Relaxed crystal structures

MgSi2C2 (P-6m2), relaxed in r2SCAN:
{"group": "P-6m2", "cell": {"a": 3.049, "c": 7.071}, "sites": [["Mg", "1e", "2/3", "1/3", 0], ["C", "2g", 0, 0, 0.2332], ["Si", "2h", "1/3", "2/3", 0.3305]]}

MgSi4C4 (P-6m2), relaxed in r2SCAN:
{"group": "P-6m2", "cell": {"a": 3.061, "c": 12.123}, "sites": [["Mg", "1e", "2/3", "1/3", 0], ["C", "2g", 0, 0, 0.1364], ["Si", "2h", "1/3", "2/3", 0.1923], ["C", "2h", "1/3", "2/3", 0.3484], ["Si", "2g", 0, 0, 0.4012]]}

MgSi4C4 (R-3m), relaxed in r2SCAN:
{"group": "R-3m", "cell": {"a": 3.067, "c": 35.971}, "sites": [["Mg", "3a", 0, 0, 0], ["C", "6c", 0, 0, 0.3775], ["Si", "6c", 0, 0, 0.7298], ["C", "6c", 0, 0, 0.7824], ["Si", "6c", 0, 0, 0.4669]]}

LiSi2C2 (R-3m), relaxed in r2SCAN:
{"group": "R-3m", "cell": {"a": 3.09, "c": 37.972}, "sites": [["Li", "6c", 0, 0, 0.6888], ["C", "6c", 0, 0, 0.3844], ["Si", "6c", 0, 0, 0.0688], ["C", "6c", 0, 0, 0.1187], ["Si", "6c", 0, 0, 0.4687]]}

MgSi7C7 (P3m1), relaxed in r2SCAN:
{"group": "P3m1", "cell": {"a": 3.071, "c": 19.547}, "sites": [["Mg", "1a", 0, 0, 0], ["C", "1b", "1/3", "2/3", 0.0806], ["Si", "1c", "2/3", "1/3", 0.1163], ["Si", "1c", "2/3", "1/3", 0.2378], ["C", "1a", 0, 0, 0.2704], ["Si", "1a", 0, 0, 0.3674], ["C", "1c", "2/3", "1/3", 0.3997], ["Si", "1c", "2/3", "1/3", 0.4963], ["C", "1b", "1/3", "2/3", 0.5283], ["Si", "1b", "1/3", "2/3", 0.6252], ["C", "1c", "2/3", "1/3", 0.6575], ["Si", "1c", "2/3", "1/3", 0.7544], ["C", "1b", "1/3", "2/3", 0.7866], ["Si", "1b", "1/3", "2/3", 0.8834], ["C", "1c", "2/3", "1/3", 0.9181]]}

CaSi4C4 (R-3m), relaxed in r2SCAN:
{"group": "R-3m", "cell": {"a": 3.119, "c": 37.219}, "sites": [["Ca", "3a", 0, 0, 0], ["C", "6c", 0, 0, 0.3823], ["Si", "6c", 0, 0, 0.7336], ["C", "6c", 0, 0, 0.7847], ["Si", "6c", 0, 0, 0.4681]]}

BeSi4C4 (R3m), relaxed in r2SCAN:
{"group": "R3m", "cell": {"a": 3.052, "c": 34.888}, "sites": [["Be", "3a", 0, 0, 0], ["C", "3a", 0, 0, 0.6993], ["Si", "3a", 0, 0, 0.3875], ["C", "3a", 0, 0, 0.4407], ["Si", "3a", 0, 0, 0.7936], ["Si", "3a", 0, 0, 0.862], ["C", "3a", 0, 0, 0.2125], ["Si", "3a", 0, 0, 0.268], ["C", "3a", 0, 0, 0.9514]]}

ZnSi4C4 (P-3m1), relaxed in r2SCAN:
{"group": "P-3m1", "cell": {"a": 3.095, "c": 12.502}, "sites": [["Zn", "1a", 0, 0, 0], ["C", "2c", 0, 0, 0.1548], ["Si", "2d", "1/3", "2/3", 0.2021], ["C", "2d", "1/3", "2/3", 0.3544], ["Si", "2c", 0, 0, 0.4048]]}

MgSi8C8 (R-3m), relaxed in r2SCAN:
{"group": "R-3m", "cell": {"a": 3.071, "c": 66.268}, "sites": [["Mg", "3a", 0, 0, 0], ["C", "6c", 0, 0, 0.3573], ["Si", "6c", 0, 0, 0.7009], ["C", "6c", 0, 0, 0.7295], ["Si", "6c", 0, 0, 0.4057], ["C", "6c", 0, 0, 0.4342], ["Si", "6c", 0, 0, 0.7771], ["C", "6c", 0, 0, 0.8057], ["Si", "6c", 0, 0, 0.482]]}

AlSi3C3 (P63/mcm), relaxed in r2SCAN:
{"group": "P6_3/mcm", "cell": {"a": 5.204, "c": 13.267}, "sites": [["Al", "4d", "1/3", "2/3", 0], ["C", "12k", 0.3485, 0, 0.107], ["Si", "12k", 0.6814, 0, 0.1599]]}

MgSi5C5 (P3m1), relaxed in r2SCAN:
{"group": "P3m1", "cell": {"a": 3.069, "c": 14.507}, "sites": [["Mg", "1a", 0, 0, 0], ["C", "1b", "1/3", "2/3", 0.1095], ["Si", "1c", "2/3", "1/3", 0.1566], ["C", "1c", "2/3", "1/3", 0.287], ["Si", "1b", "1/3", "2/3", 0.3311], ["Si", "1b", "1/3", "2/3", 0.4952], ["C", "1a", 0, 0, 0.5394], ["Si", "1a", 0, 0, 0.6699], ["C", "1b", "1/3", "2/3", 0.7137], ["Si", "1b", "1/3", "2/3", 0.8436], ["C", "1c", "2/3", "1/3", 0.8905]]}

MgSi4C4 (R-3m), relaxed in HSEsol:
{"group": "R-3m", "cell": {"a": 3.05, "c": 35.799}, "sites": [["Mg", "3a", 0, 0, 0], ["C", "6c", 0, 0, 0.3775], ["Si", "6c", 0, 0, 0.7298], ["C", "6c", 0, 0, 0.7824], ["Si", "6c", 0, 0, 0.4668]]}
